Relaxed structures from a DFT study of Pb on Hf's site in HfZrO4 (P-1)

They can include metastable forms and reference structures, such as a clean host or a free molecule. Learned potentials proposed many of the starting structures, and made any amorphous part.

A periodic cell (Hf11O48PbZr12, charge +1, net moment 1 μB), relaxed in HSE06:
72
Lattice="-6.0065 5.1987 -5.2178 -6.0416 -5.2094 -5.2139 -3.3502 0.0228 10.493" pbc="T T T"
O -8.54 -0.873 -7.019
Zr -10.258 0.212 -6.702
Hf -7.371 -2.379 -6.311
Hf -7.332 2.796 -6.293
O -9.071 1.741 -6.002
O -10.903 -1.281 -5.3
O -6.287 -3.934 -5.122
O -11.378 1.267 -5.062
O -6.258 1.284 -5.087
O -8.091 -1.744 -4.394
O -8.07 3.478 -4.348
Hf -9.803 -2.811 -4.096
Hf -9.809 2.389 -4.108
Zr -12.049 -0.214 -3.666
Zr -6.934 -0.212 -3.685
O -8.641 0.859 -3.406
O -5.367 -1.384 -2.685
O -10.46 -1.335 -2.684
O -5.38 3.827 -2.689
O -5.786 1.3 -2.468
O -10.932 1.356 -2.472
O -5.905 -3.949 -2.403
O -12.778 -0.855 -1.769
O -7.641 -0.867 -1.754
O -2.495 -0.879 -1.786
O -7.685 4.288 -1.748
Zr -14.492 0.227 -1.489
Zr -9.362 0.215 -1.494
Zr -4.2 0.193 -1.497
Hf -6.483 -2.415 -1.049
Hf -6.369 2.725 -1.025
O -8.208 -3.522 -0.771
O -3.048 1.733 -0.79
O -8.179 1.809 -0.842
O -10.032 -1.264 -0.075
O -4.907 -1.275 -0.089
O -10.465 1.28 0.142
O -5.345 1.263 0.142
O -7.217 -1.751 0.841
O -7.174 3.477 0.813
O -12.35 -1.721 0.866
Hf -8.949 -2.805 1.137
Hf -8.92 2.425 1.109
Zr -6.051 -0.225 1.538
Zr -0.866 -0.182 1.482
Zr -11.153 -0.202 1.564
O -7.773 -4.336 1.823
O -7.754 0.884 1.798
O -2.618 0.868 1.849
O -12.903 0.834 1.881
O -9.585 -1.326 2.534
O -4.437 -1.322 2.524
O -9.551 3.872 2.541
O -10.069 -3.833 2.773
O -10.047 1.373 2.771
O -4.954 1.38 2.751
O -6.746 -0.845 3.45
Zr -8.47 0.249 3.734
Zr -3.464 0.291 3.738
Hf -5.545 -2.373 4.14
Hf -5.587 2.857 4.18
O -7.278 -3.453 4.402
O -7.305 1.764 4.459
O -9.163 -1.203 5.141
O -3.991 -1.226 5.131
O -9.117 3.967 5.162
O -4.501 1.306 5.371
O -6.22 -1.72 6.058
Pb -8.013 -2.754 6.347
Hf -8.031 2.4 6.372
Zr -5.118 -0.181 6.803
O -6.855 0.872 7.078

A periodic cell (Hf11O48PbZr12, charge +2), relaxed in DD-RSH-CAM:
72
Lattice="-6.0065 5.1987 -5.2178 -6.0416 -5.2094 -5.2139 -3.3502 0.0228 10.493" pbc="T T T"
O -8.587 -0.927 -7.1
Zr -10.286 0.166 -6.749
Hf -7.372 -2.395 -6.362
Hf -7.408 2.745 -6.345
O -9.088 1.661 -6.031
O -10.932 -1.308 -5.347
O -6.115 -3.976 -5.18
O -11.375 1.23 -5.068
O -6.271 1.244 -5.13
O -8.119 -1.715 -4.507
O -8.15 3.516 -4.506
Hf -9.812 2.372 -4.155
Hf -9.799 -2.846 -4.146
Pb -4.749 -2.751 -4.045
Zr -11.966 -0.276 -3.692
Zr -6.962 -0.225 -3.726
O -8.596 0.908 -3.386
O -5.364 3.838 -2.753
O -10.498 -1.352 -2.743
O -5.414 -1.317 -2.682
O -10.872 1.328 -2.502
O -5.793 1.326 -2.487
O -5.869 -3.897 -2.431
O -7.73 -0.986 -1.863
O -2.574 -0.978 -1.946
O -7.691 4.241 -1.882
O -12.833 -0.896 -1.826
Zr -14.628 0.029 -1.502
Zr -9.344 0.21 -1.511
Zr -4.233 0.197 -1.526
Hf -6.465 2.804 -1.096
Hf -6.516 -2.407 -1.027
O -2.974 1.628 -0.785
O -8.147 1.676 -0.75
O -8.123 -3.644 -0.57
O -10.058 -1.289 -0.11
O -4.945 -1.292 -0.122
O -10.513 1.272 0.09
O -5.33 1.277 0.116
O -12.373 -1.734 0.8
O -7.302 -1.635 0.772
O -7.264 3.602 0.765
Hf -9.027 -2.733 1.093
Hf -8.933 2.38 1.072
Zr -0.92 -0.258 1.52
Zr -11.2 -0.208 1.517
Zr -6.051 -0.188 1.507
O -12.925 0.831 1.786
O -7.722 0.953 1.848
O -2.534 0.951 1.881
O -7.508 -3.973 2.153
O -9.633 -1.322 2.509
O -4.459 -1.34 2.465
O -9.587 3.878 2.474
O -10.051 -3.908 2.691
O -4.879 1.347 2.728
O -10.061 1.351 2.72
O -6.747 -0.838 3.388
O -7.398 -3.463 3.498
Zr -8.475 0.237 3.706
Zr -3.326 0.237 3.711
Hf -5.5 -2.34 4.007
Hf -5.605 2.795 4.138
O -7.306 1.721 4.457
O -9.162 -1.259 5.103
O -4.042 -1.256 5.076
O -9.184 3.885 5.129
O -4.494 1.291 5.335
O -6.344 -1.804 5.853
Hf -8.047 2.374 6.338
Zr -5.195 -0.218 6.709
O -6.868 0.859 7.049

A periodic cell (Hf11O48PbZr12, charge +1, net moment 1 μB), relaxed in DD-RSH-CAM:
72
Lattice="-6.0065 5.1987 -5.2178 -6.0416 -5.2094 -5.2139 -3.3502 0.0228 10.493" pbc="T T T"
O -8.581 -0.953 -7.082
Zr -10.278 0.161 -6.751
Hf -7.375 -2.415 -6.353
Hf -7.408 2.755 -6.334
O -9.083 1.666 -6.021
O -6.291 -4.051 -5.252
O -10.943 -1.309 -5.344
O -6.273 1.272 -5.117
O -11.368 1.236 -5.046
O -8.132 -1.735 -4.487
O -8.14 3.513 -4.496
Hf -9.814 -2.849 -4.152
Hf -9.806 2.373 -4.148
Zr -11.974 -0.269 -3.683
Zr -6.961 -0.24 -3.733
O -8.595 0.9 -3.386
O -5.357 3.832 -2.752
O -10.509 -1.349 -2.746
O -5.438 -1.291 -2.651
O -10.863 1.335 -2.49
O -5.801 1.336 -2.49
O -5.898 -3.949 -2.388
O -7.756 -1.01 -1.867
O -2.559 -0.953 -1.925
O -7.693 4.233 -1.886
O -12.841 -0.894 -1.821
Zr -14.655 0.044 -1.496
Zr -9.34 0.206 -1.51
Zr -4.247 0.19 -1.531
Hf -6.467 2.809 -1.104
Hf -6.498 -2.413 -1.045
O -8.145 1.671 -0.753
O -3.027 1.657 -0.801
O -8.112 -3.649 -0.57
O -10.055 -1.297 -0.122
O -4.934 -1.299 -0.113
O -10.507 1.27 0.099
O -5.353 1.265 0.115
O -12.359 -1.753 0.801
O -7.297 -1.633 0.757
O -7.259 3.599 0.771
Hf -9.022 -2.728 1.079
Hf -8.934 2.383 1.068
Zr -11.194 -0.225 1.535
Zr -6.057 -0.192 1.507
Zr -0.903 -0.237 1.51
O -7.726 0.951 1.837
O -12.884 0.767 1.85
O -2.549 0.942 1.867
O -7.501 -3.954 2.175
O -9.619 -1.324 2.493
O -4.46 -1.334 2.463
O -9.582 3.885 2.474
O -10.039 -3.889 2.657
O -10.058 1.359 2.729
O -4.887 1.35 2.722
O -6.757 -0.848 3.385
O -7.391 -3.469 3.536
Zr -8.492 0.245 3.707
Zr -3.311 0.241 3.7
Hf -5.478 -2.32 4.017
Hf -5.613 2.797 4.132
O -7.304 1.713 4.455
O -3.965 -1.255 5.049
O -9.252 -1.179 5.054
O -9.157 3.87 5.131
O -4.489 1.292 5.315
O -6.214 -1.729 5.861
Hf -8.049 2.374 6.344
Pb -8.048 -2.726 6.401
Zr -5.177 -0.195 6.707
O -6.873 0.854 7.048

A periodic cell (Hf11O48PbZr12), relaxed in DD-RSH-CAM:
72
Lattice="-6.0065 5.1987 -5.2178 -6.0416 -5.2094 -5.2139 -3.3502 0.0228 10.493" pbc="T T T"
O -8.556 -0.904 -7.041
Zr -10.257 0.207 -6.706
Hf -7.375 -2.389 -6.304
Hf -7.352 2.81 -6.302
O -9.059 1.704 -5.985
O -10.939 -1.28 -5.317
O -6.277 -3.938 -5.099
O -11.371 1.267 -5.052
O -6.245 1.284 -5.087
O -8.125 -1.709 -4.425
O -8.101 3.498 -4.429
Hf -9.826 -2.82 -4.106
Hf -9.808 2.39 -4.117
Zr -12.059 -0.226 -3.667
Zr -6.943 -0.21 -3.693
O -8.619 0.902 -3.368
O -10.487 -1.344 -2.703
O -5.378 -1.344 -2.706
O -5.343 3.845 -2.721
O -10.919 1.343 -2.455
O -5.794 1.333 -2.467
O -5.844 -3.896 -2.413
O -12.795 -0.9 -1.788
O -7.665 -0.896 -1.803
O -2.534 -0.898 -1.828
O -7.653 4.299 -1.809
Zr -14.488 0.218 -1.472
Zr -9.36 0.218 -1.482
Zr -4.223 0.221 -1.502
Hf -6.485 -2.395 -1.051
Hf -6.46 2.812 -1.066
O -8.166 1.71 -0.753
O -3.036 1.711 -0.772
O -8.192 -3.489 -0.743
O -10.042 -1.268 -0.087
O -4.914 -1.269 -0.105
O -5.347 1.274 0.149
O -10.476 1.274 0.162
O -12.351 -1.712 0.835
O -7.227 -1.708 0.822
O -7.21 3.496 0.809
Hf -8.936 -2.807 1.133
Hf -8.922 2.399 1.12
Zr -6.036 -0.21 1.546
Zr -0.896 -0.22 1.534
Zr -11.162 -0.213 1.565
O -2.595 0.901 1.849
O -7.753 -4.313 1.857
O -12.868 0.86 1.904
O -7.727 0.91 1.861
O -9.6 -1.331 2.527
O -4.466 -1.337 2.506
O -9.577 3.877 2.533
O -10.052 -3.846 2.789
O -4.903 1.349 2.767
O -10.034 1.36 2.783
O -6.77 -0.881 3.429
Zr -8.465 0.246 3.742
Zr -3.331 0.231 3.73
Hf -5.554 -2.372 4.143
Hf -5.564 2.824 4.173
O -7.268 -3.486 4.435
O -7.276 1.725 4.485
O -4 -1.257 5.12
O -9.179 -1.213 5.135
O -9.132 3.953 5.151
O -4.457 1.287 5.386
O -6.26 -1.689 6.033
Pb -8.022 -2.764 6.359
Hf -8.026 2.405 6.364
Zr -5.128 -0.184 6.793
O -6.84 0.908 7.103

A periodic cell (Hf11O48PbZr12, charge -1, net moment 1 μB), relaxed in DD-RSH-CAM:
72
Lattice="-6.0065 5.1987 -5.2178 -6.0416 -5.2094 -5.2139 -3.3502 0.0228 10.493" pbc="T T T"
O -8.547 -0.926 -7.019
Zr -10.251 0.201 -6.707
Hf -7.365 -2.402 -6.289
Hf -7.344 2.824 -6.294
O -9.056 1.714 -5.989
O -10.942 -1.278 -5.315
O -6.355 -4.005 -5.177
O -6.249 1.312 -5.076
O -11.359 1.274 -5.031
O -8.123 -1.73 -4.398
O -8.092 3.505 -4.429
Hf -9.827 -2.823 -4.107
Hf -9.802 2.395 -4.113
Zr -12.059 -0.224 -3.667
Zr -6.943 -0.21 -3.683
O -8.613 0.907 -3.366
O -10.494 -1.347 -2.707
O -5.335 3.848 -2.72
O -5.436 -1.245 -2.602
O -10.909 1.341 -2.46
O -5.799 1.365 -2.467
O -5.891 -3.945 -2.347
O -12.795 -0.905 -1.788
O -7.722 -0.918 -1.796
O -2.536 -0.892 -1.825
O -7.659 4.286 -1.817
Zr -14.492 0.233 -1.473
Zr -9.367 0.216 -1.479
Zr -4.239 0.218 -1.498
Hf -6.462 2.82 -1.071
Hf -6.48 -2.387 -1.048
O -8.163 1.706 -0.754
O -3.063 1.735 -0.78
O -8.198 -3.481 -0.75
O -10.046 -1.276 -0.092
O -4.903 -1.269 -0.072
O -5.36 1.268 0.15
O -10.473 1.27 0.164
O -12.335 -1.741 0.84
O -7.225 -1.71 0.826
O -7.2 3.485 0.814
Hf -8.938 -2.808 1.123
Hf -8.925 2.406 1.114
Zr -0.875 -0.2 1.525
Zr -11.156 -0.23 1.578
Zr -6.037 -0.208 1.554
O -7.767 -4.335 1.824
O -2.602 0.892 1.837
O -12.851 0.773 1.919
O -7.733 0.908 1.851
O -9.584 -1.333 2.519
O -4.468 -1.339 2.514
O -9.575 3.88 2.538
O -10.045 -3.826 2.757
O -4.907 1.346 2.762
O -10.038 1.367 2.786
O -6.773 -0.872 3.435
Zr -3.319 0.23 3.725
Zr -8.48 0.256 3.743
Hf -5.548 -2.368 4.135
Hf -5.568 2.821 4.167
O -7.243 -3.498 4.356
O -7.278 1.724 4.481
O -3.93 -1.254 5.105
O -9.253 -1.141 5.102
O -9.104 3.94 5.156
O -4.462 1.283 5.372
O -6.155 -1.671 6.003
Pb -7.981 -2.745 6.377
Hf -8.029 2.408 6.369
Zr -5.111 -0.171 6.792
O -6.852 0.891 7.096

A periodic cell (Hf11O48PbZr12, charge -2), relaxed in DD-RSH-CAM:
72
Lattice="-6.0065 5.1987 -5.2178 -6.0416 -5.2094 -5.2139 -3.3502 0.0228 10.493" pbc="T T T"
O -8.535 -0.937 -6.986
Zr -10.24 0.2 -6.71
Hf -7.355 -2.406 -6.272
Hf -7.333 2.84 -6.278
O -9.051 1.729 -5.987
O -10.939 -1.269 -5.304
O -6.422 -4.059 -5.231
O -6.251 1.346 -5.059
O -11.348 1.287 -5.006
O -8.116 -1.748 -4.364
O -8.08 3.513 -4.418
Hf -9.824 -2.821 -4.099
Hf -9.795 2.405 -4.101
Zr -12.054 -0.217 -3.66
Zr -6.946 -0.203 -3.662
O -8.604 0.915 -3.359
O -10.499 -1.349 -2.703
O -5.323 3.858 -2.71
O -5.5 -1.148 -2.486
O -10.891 1.339 -2.458
O -5.798 1.402 -2.462
O -5.929 -3.977 -2.284
O -12.79 -0.902 -1.777
O -7.782 -0.948 -1.789
O -2.536 -0.881 -1.81
O -7.655 4.279 -1.818
Zr -9.37 0.217 -1.467
Zr -4.248 0.224 -1.482
Zr -14.489 0.252 -1.467
Hf -6.457 2.831 -1.065
Hf -6.477 -2.379 -1.034
O -3.084 1.765 -0.78
O -8.205 -3.471 -0.746
O -8.15 1.702 -0.747
O -10.05 -1.279 -0.089
O -4.886 -1.267 -0.03
O -10.464 1.269 0.172
O -5.365 1.267 0.162
O -7.221 -1.707 0.84
O -7.18 3.475 0.831
O -12.314 -1.77 0.857
Hf -8.941 -2.804 1.125
Hf -8.925 2.419 1.114
Zr -0.855 -0.179 1.528
Zr -11.154 -0.239 1.6
Zr -6.035 -0.201 1.572
O -7.778 -4.354 1.797
O -2.606 0.886 1.835
O -12.838 0.694 1.934
O -7.734 0.911 1.851
O -9.567 -1.329 2.522
O -4.468 -1.337 2.533
O -9.567 3.887 2.556
O -10.034 -3.804 2.741
O -4.906 1.347 2.768
O -10.04 1.381 2.794
O -6.773 -0.855 3.453
Zr -3.305 0.229 3.732
Zr -8.492 0.27 3.75
Hf -5.547 -2.365 4.142
Hf -5.57 2.82 4.173
O -7.217 -3.501 4.282
O -7.281 1.731 4.485
O -3.836 -1.246 5.099
O -9.327 -1.066 5.08
O -9.076 3.939 5.172
O -4.465 1.283 5.369
O -6.031 -1.661 5.989
Pb -7.963 -2.705 6.409
Hf -8.027 2.416 6.384
Zr -5.096 -0.159 6.801
O -6.865 0.872 7.095

A periodic cell (Hf11O48PbZr12, charge +1, net moment 1 μB), relaxed in DD-RSH-CAM:
72
Lattice="-6.0065 5.1987 -5.2178 -6.0416 -5.2094 -5.2139 -3.3502 0.0228 10.493" pbc="T T T"
O -8.559 -0.899 -7.045
Zr -10.252 0.209 -6.699
Hf -7.375 -2.378 -6.316
Hf -7.331 2.798 -6.294
O -9.053 1.719 -5.978
O -10.913 -1.287 -5.311
O -6.277 -3.929 -5.111
O -11.368 1.262 -5.057
O -6.245 1.289 -5.074
O -8.107 -1.72 -4.422
O -8.085 3.497 -4.365
Hf -9.799 -2.809 -4.095
Hf -9.806 2.386 -4.109
Zr -12.047 -0.216 -3.668
Zr -6.937 -0.217 -3.688
O -8.62 0.881 -3.377
O -5.377 -1.391 -2.7
O -10.477 -1.33 -2.695
O -5.399 3.824 -2.698
O -5.773 1.288 -2.459
O -10.912 1.357 -2.461
O -5.898 -3.964 -2.387
O -12.798 -0.881 -1.798
O -7.659 -0.897 -1.789
O -2.512 -0.901 -1.813
O -7.709 4.27 -1.772
Zr -14.488 0.226 -1.487
Zr -9.358 0.213 -1.49
Zr -4.195 0.192 -1.496
Hf -6.488 -2.416 -1.051
Hf -6.366 2.709 -1.024
O -3.033 1.708 -0.767
O -8.16 1.761 -0.8
O -8.195 -3.542 -0.743
O -10.048 -1.26 -0.081
O -4.919 -1.278 -0.098
O -5.341 1.27 0.148
O -10.455 1.29 0.154
O -12.367 -1.688 0.838
O -7.236 -1.725 0.816
O -7.186 3.5 0.786
Hf -8.948 -2.803 1.137
Hf -8.913 2.421 1.115
Zr -6.058 -0.229 1.537
Zr -0.867 -0.179 1.477
Zr -11.157 -0.197 1.566
O -7.735 0.907 1.828
O -7.753 -4.31 1.851
O -12.886 0.864 1.911
O -2.604 0.894 1.869
O -9.601 -1.323 2.525
O -4.449 -1.317 2.516
O -9.563 3.879 2.528
O -10.053 -3.838 2.78
O -10.033 1.367 2.788
O -4.942 1.378 2.76
O -6.76 -0.87 3.421
Zr -8.461 0.251 3.735
Zr -3.471 0.305 3.74
Hf -5.55 -2.372 4.142
Hf -5.591 2.859 4.179
O -7.261 -3.48 4.425
O -7.291 1.742 4.485
O -9.177 -1.2 5.127
O -4.001 -1.225 5.121
O -9.131 3.968 5.155
O -4.487 1.308 5.376
O -6.238 -1.683 6.03
Pb -8.008 -2.749 6.337
Hf -8.023 2.401 6.375
Zr -5.121 -0.182 6.799
O -6.832 0.9 7.107
